Relaxed structures: amorphous Si44Te38Se18

A learned potential made each cell by melting and quenching, and DFT then relaxed it at 0 K.

A cell of the glass, with its volume free (18 Se, 44 Si and 38 Te atoms), relaxed in r2SCAN+rVV10:
100
Lattice="14.629 0 0 0 14.629 0 0 0 14.629" pbc="T T T"
Si 5.518 8.651 0.206
Se 7.005 12.19 0.161
Si 13.692 4.066 0.405
Te 0.147 6.331 0.679
Te 11.798 9.036 0.766
Si 4.84 12.401 0.895
Se 1.955 9.633 1.126
Se 7.202 7.466 1.32
Si 4.168 10.198 1.509
Se 10.701 5.348 1.84
Te 7.452 1.952 1.862
Si 9.903 1.577 2.117
Te 13.671 2.754 2.534
Se 1.326 13.408 2.486
Te 8.896 10.901 2.796
Se 12.662 12.109 2.791
Si 11.22 3.372 2.894
Si 12.773 9.787 2.963
Te 5.294 13.736 2.969
Te 2.707 6.049 3.053
Si 2.083 8.49 3.142
Si 7.623 8.753 3.167
Te 6.693 4.844 3.596
Se 10.159 0.028 3.79
Si 3.993 9.695 3.848
Si 3.046 13.391 4
Si 10.712 9.712 4.125
Si 14.439 12.745 4.095
Si 0.011 8.935 4.238
Te 9.454 7.435 4.475
Si 5.894 8.607 4.754
Te 5.629 2.718 5.009
Si 2.964 11.376 5.156
Si 0.656 10.921 5.329
Te 10.858 3.638 5.376
Si 5.732 6.32 5.436
Te 3.001 0.755 5.496
Si 3.379 6.172 5.502
Se 13.705 7.227 5.482
Se 13.73 14.473 5.452
Si 9.713 1.394 5.606
Se 0.306 3.386 5.866
Te 7.006 13.663 6.226
Si 7.463 1.539 6.309
Te 10.941 10.47 6.496
Si 1.777 4.918 6.699
Si 9.096 8.724 6.745
Te 6.815 9.865 6.74
Si 0.966 0.044 6.812
Te 2.674 8.23 6.876
Si 0.57 6.866 7.264
Se 14.494 11.023 7.475
Te 3.757 11.844 7.5
Te 10.723 0.154 7.588
Te 6.701 5.979 7.685
Si 0.801 2.221 7.82
Si 1.418 12.641 7.966
Si 8.556 13.618 8.191
Te 3.044 3.398 8.306
Te 7.386 2.58 8.641
Te 9.572 7.051 8.557
Se 12.763 4.709 8.794
Si 13.831 6.703 9.228
Te 8.957 11.421 9.356
Te 12.024 8.415 9.524
Si 14.219 3.146 9.654
Si 7.502 0.326 9.755
Te 5.016 0.039 10.148
Si 1.296 12.887 10.275
Se 1.711 0.52 10.626
Se 12.708 1.856 10.81
Se 2.31 7.601 10.774
Te 5.991 7.794 10.906
Te 13.546 12.676 11.106
Te 9.573 3.504 11.192
Si 0.393 6.426 11.276
Te 2.901 11.205 11.276
Si 0.872 4.093 11.458
Si 14.26 0.398 11.622
Si 8.5 12.475 11.627
Se 8.728 0.134 11.667
Te 3.504 4.068 11.734
Si 3.995 6.758 12.048
Si 4.579 12.959 11.978
Te 11.594 6.131 12.511
Te 9.078 9.045 12.639
Si 6.487 11.734 12.587
Si 6.552 9.401 12.813
Si 13.814 7.159 13.145
Te 10.135 11.544 13.284
Si 9.993 2.936 13.537
Te 13.651 9.655 13.455
Si 0.533 3 13.577
Se 14.587 0.766 13.824
Te 7.623 3.41 14.108
Te 3.658 14.05 14.051
Se 4.049 6.912 14.307
Te 2.928 3.324 14.384
Si 11.474 4.526 14.435
Te 10.793 0.694 14.551

A cell of the glass, with its volume free (18 Se, 44 Si and 38 Te atoms), relaxed in r2SCAN+rVV10:
100
Lattice="14.6651 0 0 0 14.6651 0 0 0 14.6651" pbc="T T T"
Te 12.191 4.161 0.036
Se 8.814 3.482 0.213
Te 5.634 1.293 0.258
Se 8.879 7.306 0.335
Si 14.653 3.796 0.389
Te 3.513 5.335 0.796
Si 5.17 10.477 0.796
Si 7.811 13.096 0.772
Te 3.604 12.47 0.855
Te 0.922 1.538 1.03
Si 11.788 12.245 1.337
Si 14.409 9.563 1.378
Si 8.811 5.352 1.573
Si 5.484 6.589 1.643
Se 7.239 11.028 1.599
Si 12.479 5.919 1.816
Si 1.729 6.681 1.994
Si 6.986 0.168 2.122
Si 12.647 8.27 2.204
Si 14.649 5.136 2.338
Te 10.679 9.922 2.499
Se 12.318 13.909 2.529
Te 4.94 8.813 2.889
Te 6.853 5.157 3.159
Te 8.836 1.426 3.273
Te 1.201 10.498 3.277
Te 10.562 5.369 3.36
Si 1.127 2.077 3.507
Si 2.444 8.344 3.536
Te 3.566 2.797 3.688
Se 5.734 14.158 3.937
Se 14.277 3.692 4.086
Te 13.121 7.81 4.678
Te 0.682 14.603 4.76
Si 11.545 9.801 4.94
Si 7.354 0.599 5.142
Te 8.109 11.387 5.371
Se 12.656 11.71 5.389
Se 11.544 0.74 5.659
Te 3.725 11.36 5.699
Si 2.758 7.7 5.806
Si 4.15 2.883 6.141
Te 5.106 6.832 6.212
Te 8.888 7.19 6.182
Si 9.685 9.604 6.337
Se 1.548 5.815 6.374
Te 6.659 2.702 6.459
Si 13.665 0.556 6.566
Si 8.308 13.634 6.626
Si 3.592 4.989 7.036
Si 2.638 9.663 7.058
Si 10.521 14.14 7.263
Se 0.339 9.96 7.404
Te 2.874 1.208 7.486
Si 12.04 12.381 7.512
Te 13.765 2.723 7.826
Te 12.652 6.415 7.927
Se 13.922 13.536 8.089
Si 10.229 6.97 8.33
Si 10.126 9.287 8.628
Te 6.854 13.781 8.684
Te 3.944 9.178 9.218
Se 10.491 0.599 9.253
Si 11.536 10.99 9.374
Te 2.841 13.016 9.408
Te 3.83 4.766 9.542
Se 9.065 5.375 9.478
Si 2.713 2.516 9.658
Si 0.354 9.731 9.65
Te 7.995 10.037 9.704
Si 0.346 2.466 9.996
Si 8.867 13.959 10.212
Si 2.314 10.757 10.328
Si 13.356 6.365 10.363
Te 0.924 7.44 10.547
Si 9.64 11.759 10.616
Se 13.249 10.612 10.832
Si 13.855 4.194 11.132
Se 11.75 3.259 11.276
Se 3.784 1.495 11.424
Se 7.893 2.465 11.391
Si 10.289 5.083 11.437
Si 2.348 14.374 11.528
Te 14.595 0.489 11.6
Te 11.527 7.234 11.908
Te 5.635 12.703 11.905
Si 8.507 0.414 12.259
Te 6.303 5.536 12.516
Se 2.274 10.737 12.612
Si 8.47 4.243 12.762
Te 1.084 4.438 12.875
Te 9.491 10.921 12.986
Si 3.35 12.724 12.975
Te 5.399 9.083 13.363
Te 10.694 0.321 13.545
Si 6.806 14.137 13.601
Si 6.667 7.172 14.38
Te 13.512 11.224 14.428
Te 0.876 7.859 14.598
Si 9.994 12.808 14.622

A cell of the glass, with its volume free (18 Se, 44 Si and 38 Te atoms), relaxed in r2SCAN+rVV10:
100
Lattice="14.7196 0 0 0 14.7196 0 0 0 14.7196" pbc="T T T"
Te 6.98 13.15 0.408
Si 1.084 0.654 0.581
Te 13.995 10.024 0.558
Si 6.06 6.878 0.882
Si 3.253 14.697 0.914
Si 11.571 9.927 1.208
Te 11.17 12.423 1.302
Se 2.761 8.435 1.707
Te 3.313 12.232 1.678
Te 9.87 1.663 2.026
Te 8.127 5.891 2.022
Te 14.191 6.448 2.316
Te 5.832 2.844 2.41
Si 4.9 8.103 2.574
Se 6.287 9.926 2.611
Te 14.674 1.315 2.716
Si 3.881 1.294 2.797
Si 7.14 13.751 2.79
Se 10.963 8.822 3.142
Si 7.666 1.284 3.224
Te 2.077 3.019 3.232
Si 1.378 7.726 3.391
Si 5.016 13.013 3.506
Te 10.817 3.695 3.67
Si 12.968 8.015 3.853
Te 8.961 12.493 4.15
Si 5.57 10.987 4.539
Te 0.07 9.579 4.565
Se 3.923 14.656 4.663
Si 4.494 7.686 4.879
Te 2.496 6.198 5.052
Te 3.593 9.953 5.646
Te 7.971 1.534 5.696
Te 11.808 6.557 5.665
Te 8.345 7.825 5.704
Si 10.254 2.565 5.88
Si 7.379 11.589 5.891
Se 11.972 1.117 6.416
Te 13.735 4.707 6.528
Te 6.026 6.721 6.644
Te 11.128 10.446 6.873
Si 8.607 9.94 7.066
Se 9.725 4.119 7.485
Te 6.166 13.158 7.45
Si 11.905 8.199 7.733
Se 0.162 2.099 8.224
Se 14.14 8.269 8.238
Si 12.59 1.855 8.518
Se 3.453 5.029 8.568
Si 14.202 6.023 8.685
Te 14.619 11.714 8.794
Se 6.582 2.004 9.044
Si 11.316 3.752 9.115
Te 9.734 14.059 9.073
Se 10.628 7.251 9.258
Te 2.571 8.543 9.519
Te 7.892 9.903 9.475
Si 7.492 12.413 9.476
Si 1.461 5.181 9.716
Te 7.171 5.772 9.702
Si 12.144 0.155 10.076
Si 12.343 5.624 10.093
Si 8.324 1.158 10.212
Si 0.559 3.107 10.295
Si 4.96 5.029 10.408
Si 1.669 10.73 10.385
Se 3.369 12.244 10.365
Se 3.611 1.092 10.481
Si 13.744 13.263 10.581
Si 5.237 2.696 10.853
Te 9.884 3 11.2
Si 1.897 6.793 11.337
Se 13.375 3.555 11.369
Si 1.693 1.601 11.651
Te 6.234 12.926 11.655
Te 12.14 11.948 12.023
Si 0.684 14.21 11.965
Si 11.253 0.947 12.111
Si 7.509 0.314 12.191
Si 4.086 6.403 12.192
Te 5.133 8.713 12.207
Si 12.444 6.565 12.322
Se 11.287 8.546 12.312
Si 2.461 12.706 12.476
Se 1.29 10.679 12.64
Se 8.204 6.259 12.856
Te 6.263 2.276 13.129
Te 0.159 6.958 13.119
Te 9.516 14.442 13.516
Si 6.979 7.988 13.731
Te 1.833 2.707 13.936
Si 14.264 14.243 13.988
Se 8.302 9.842 14.126
Si 4.365 13.321 14.088
Te 12.643 1.437 14.171
Te 11.616 5.056 14.254
Si 10.277 8.684 14.376
Si 13.093 12.217 14.352
Te 4.393 5.279 14.474
Si 9.561 6.47 14.702

A cell of the glass, with its volume free (18 Se, 44 Si and 38 Te atoms), relaxed in r2SCAN+rVV10:
100
Lattice="14.7598 0 0 0 14.7598 0 0 0 14.7598" pbc="T T T"
Si 1.216 9.284 0.186
Se 0.448 11.473 0.235
Se 6.868 1.229 0.38
Te 10.565 6.156 0.353
Si 0.35 2.793 0.847
Se 12.815 0.177 0.926
Te 9.747 13.257 0.926
Si 9.064 0.928 0.976
Te 6.406 5.11 0.999
Si 7.447 12.293 0.95
Te 1.993 4.664 1.091
Si 5.883 14.028 1.096
Si 5.413 7.454 1.208
Si 7.341 8.829 1.684
Si 8.7 5.494 2.009
Te 3.618 11.013 2.179
Si 2.273 8.875 2.282
Si 13.983 1.52 2.434
Se 3.762 7.201 2.833
Se 7.276 10.873 2.761
Se 4.272 1.967 3.07
Si 9.284 1.556 3.232
Te 0.989 14.499 3.222
Si 5.425 14.749 3.281
Te 8.576 7.563 3.453
Si 9.316 3.893 3.62
Te 11.778 4.698 3.876
Si 12.681 2.431 4.208
Si 1.04 8.895 4.327
Te 7.578 0.196 4.516
Si 2.632 1.354 4.503
Te 13.587 10.109 4.604
Si 11.031 0.916 4.717
Te 1.357 3.446 4.915
Te 4.493 13.087 4.949
Te 12.28 13.465 4.86
Se 0.254 6.845 5.037
Te 7.641 4.323 5.286
Si 14.492 14.555 5.492
Si 14.198 2.105 5.877
Te 2.642 10.088 5.908
Si 13.442 8.156 6.216
Si 3.26 0.025 6.352
Te 4.974 6.538 6.414
Te 10.987 7.585 6.584
Se 9.953 1.164 6.764
Se 4.802 2.995 6.754
Te 1.196 13.513 7.223
Si 3.58 8.34 7.444
Te 7.104 10.647 7.735
Si 4.048 4.764 7.934
Si 4.53 1.084 8.077
Te 13.531 2.715 8.225
Te 8.967 3.977 8.321
Te 1.534 5.017 8.3
Si 14.321 8.335 8.4
Si 11.468 1.275 8.521
Si 1.747 7.484 8.65
Te 6.519 0.006 8.827
Si 5.076 9.588 8.814
Te 14.018 10.739 8.99
Si 10.913 7.476 9.149
Te 11.761 13.631 9.182
Te 2.618 1.529 9.695
Se 13.082 7.02 9.841
Te 3.777 11.478 9.869
Se 5.01 4.817 10.013
Si 10.141 2.528 10.086
Si 9.671 5.611 10.075
Si 7.749 9.999 10.106
Se 6.19 8.332 10.416
Te 10.217 9.557 10.444
Se 2.302 7.659 10.865
Si 3.531 3.426 11.041
Si 2.418 9.897 11.3
Si 0.338 10.926 11.27
Te 11.556 4.353 11.387
Te 0.754 13.395 11.373
Si 13.023 13.787 11.396
Te 7.37 12.004 11.68
Te 8.864 1.151 11.815
Se 13.162 1.272 11.949
Se 1.586 4.29 11.919
Te 8.011 5.575 12.03
Te 11.841 12.124 12.897
Se 4.619 2.918 13.013
Si 13.895 10.682 13.26
Si 9.842 4.477 13.391
Si 3.064 9.501 13.518
Te 4.441 7.36 13.632
Si 2.505 3.304 13.764
Si 9.991 2.12 13.878
Si 6.813 10.94 13.915
Si 12.317 1.735 14.038
Te 13.864 8.235 13.962
Te 4.184 13.554 14.016
Te 8.396 8.99 14.173
Se 1.526 1.306 14.339
Se 13.305 3.733 14.54
Si 4.464 11.069 14.486

A cell of the glass, with its volume free (18 Se, 44 Si and 38 Te atoms), relaxed in r2SCAN+rVV10:
100
Lattice="14.8217 0 0 0 14.8217 0 0 0 14.8217" pbc="T T T"
Si 8.094 7.876 0.026
Te 2.363 7.642 0.323
Te 7.682 10.316 0.539
Te 13.282 10.892 0.612
Te 11.897 6.895 0.792
Te 10.048 13.474 0.874
Te 11.86 2.45 1.01
Si 2.915 13.42 1.069
Se 8.662 4.555 1.468
Si 4.598 11.799 1.464
Si 9.505 6.671 1.55
Te 0.822 1.562 1.76
Si 11.635 12.031 2.196
Te 0.816 12.531 2.177
Te 6.066 13.632 2.407
Si 3.032 0.529 2.452
Te 4.825 2.343 2.503
Si 8.519 13.405 2.899
Te 4.032 9.969 3.103
Se 10.577 10.261 3.164
Te 14.752 8.723 3.316
Si 1.631 10.575 3.57
Se 9.175 7.386 3.711
Te 8.845 0.944 3.848
Te 12.827 13.34 4.016
Te 1.39 3.776 4.399
Si 9.277 11.728 4.379
Si 3.512 2.333 4.628
Se 12.649 5.712 4.574
Se 2.842 0.108 4.693
Si 10.447 6.171 5.232
Te 9.003 4.15 5.478
Si 10.843 13.006 5.558
Si 0.77 8.747 5.7
Te 7.785 10.229 5.778
Se 1.427 10.929 5.851
Si 10.164 0.408 5.961
Te 12.407 1.643 5.967
Se 2.611 7.43 5.976
Si 1.451 5.451 6.236
Se 4.992 2.809 6.28
Si 13.922 6.014 6.503
Te 7.039 13.776 6.848
Se 13.934 8.217 7.175
Se 11.721 11.666 7.189
Te 10.406 7.64 7.297
Si 8.786 0.413 7.892
Te 1.681 0.819 7.865
Si 3.407 2.685 7.921
Si 9.63 3.822 7.885
Si 7.931 11.645 7.881
Si 11.777 2.841 8.08
Se 2.421 4.749 8.187
Te 13.209 4.85 8.622
Si 10.141 12.081 8.79
Te 4.225 12.345 8.77
Te 7.762 2.492 8.87
Te 9.222 5.95 9.133
Te 13.595 14.208 9.386
Si 6.259 11.052 9.523
Se 0.681 10.35 9.625
Si 10.071 14.326 9.604
Si 11.785 1.152 9.776
Te 5.785 8.563 9.938
Te 4.475 2.181 10.149
Se 10.391 10.218 10.143
Si 2.195 1.109 10.342
Te 0.401 2.839 10.765
Si 3.398 12.223 11.126
Te 2.654 6.299 11.178
Si 2.274 10.224 11.307
Si 14.369 11.237 11.428
Se 7.197 12.045 11.393
Si 12.273 10.139 11.467
Te 12.842 7.678 11.639
Si 3.827 8.475 11.6
Si 14.509 13.554 11.629
Si 1.987 14.003 11.706
Si 11.145 1.753 11.98
Te 9.344 14.738 12.017
Te 10.171 4.051 12.386
Si 5.248 12.327 12.586
Se 9.052 7.498 12.786
Se 0.841 10.318 13.117
Si 0.056 2.809 13.226
Se 5.153 14.538 13.345
Si 11.167 7.952 13.475
Si 12.83 1.729 13.634
Si 2.107 5.653 13.569
Te 11.057 10.565 13.715
Te 13.448 14.095 13.844
Si 2.854 14.578 13.807
Si 4.428 8.526 13.907
Te 3.65 3.671 13.967
Se 14.758 5.004 13.964
Si 1.905 1.905 14.34
Si 5.358 10.701 14.372
Si 9.634 3.11 14.748
Te 5.925 6.657 14.721
Te 7.845 1.47 14.754

A cell of the glass, with its volume free (18 Se, 44 Si and 38 Te atoms), relaxed in r2SCAN+rVV10:
100
Lattice="14.8583 0 0 0 14.8583 0 0 0 14.8583" pbc="T T T"
Te 14.489 4.963 0.305
Si 10.615 4.32 0.409
Te 3.964 4.771 0.418
Si 3.498 10.599 0.397
Se 5.837 1.37 0.656
Te 10.471 8.67 0.695
Si 2.108 1.303 0.812
Si 8.082 13.303 1
Si 2.688 14.004 1.399
Te 11.664 2.26 1.488
Se 7.74 11.184 1.595
Te 6.679 6.847 2.073
Se 11.56 12.173 2.152
Si 13.293 3.994 2.325
Te 0.546 12.937 2.266
Si 9.123 7.403 2.388
Si 9.936 10.497 2.408
Si 10.198 5.364 2.475
Se 3.593 10.129 2.638
Si 3.098 4.537 2.802
Si 1.945 2.472 2.851
Te 8.615 14.708 3.034
Te 1.618 6.567 3.186
Se 12.225 5.666 3.497
Si 2.351 11.805 3.58
Te 4.091 13.771 3.596
Te 8.789 3.793 3.876
Si 10.581 13.298 3.853
Te 14.69 2.862 4.118
Te 5.732 2.047 4.163
Si 6.93 5.526 4.221
Si 3.341 1.32 4.39
Si 4.832 4.39 4.387
Te 9.257 8.773 4.51
Te 12.442 14.732 4.655
Te 0.305 6.218 5.677
Si 1.764 11.114 5.734
Si 7.962 6.941 5.798
Te 10.376 11.659 5.811
Te 14.221 10.446 5.867
Te 6.412 12.089 6.083
Se 2.818 9.158 6.24
Te 11.785 3.058 6.579
Si 4.124 3.993 6.579
Te 2.572 1.964 6.718
Si 11.291 0.615 6.776
Si 0.693 8.471 6.828
Te 8.795 0.261 7.133
Te 2.287 13.177 7.083
Te 9.713 5.812 7.255
Te 6.34 8.171 7.274
Si 8.619 12.576 7.318
Te 6.442 3.754 7.574
Si 4.631 12.56 7.821
Se 3.3 5.669 7.921
Si 5.545 5.982 8.342
Te 13.514 5.587 8.505
Se 12.406 0.11 8.719
Si 12.579 2.427 8.875
Te 11.098 9.591 8.911
Se 4.209 10.635 8.958
Se 5.251 14.294 9.185
Si 9.975 7.269 9.288
Si 9.25 11.313 9.345
Te 0.158 8.266 9.356
Te 0.07 3.046 9.577
Te 0.66 0.178 10.222
Si 11.719 5.861 10.322
Te 0.487 10.963 10.263
Te 8.75 3.317 10.468
Si 11.264 3.538 10.503
Si 5.909 6.636 10.528
Se 3.835 7.675 10.702
Si 8.056 7.711 10.653
Si 7.78 10.086 10.74
Se 10.113 13.024 10.679
Si 5.594 10.865 10.758
Si 5.056 13.109 11.153
Si 4.15 9.536 12.003
Te 3.642 2.024 12.126
Si 2.174 10.88 12.104
Te 5.768 4.875 12.286
Se 12.676 6.54 12.325
Si 1.857 0.233 12.363
Te 6.873 14.454 12.358
Si 8.263 4.763 12.487
Si 8.846 12.748 12.538
Si 3.081 13.06 12.48
Te 12.209 2.488 12.565
Se 8.931 6.953 12.688
Se 8.248 10.617 12.952
Si 12.399 4.714 13.733
Se 0.457 0.742 14.171
Te 4.977 8.825 14.267
Te 1.158 10.288 14.339
Se 9.819 13.717 14.337
Se 8.561 3.665 14.467
Si 3.915 2.316 14.608
Si 3.986 12.844 14.666
Si 6.06 14.061 14.789
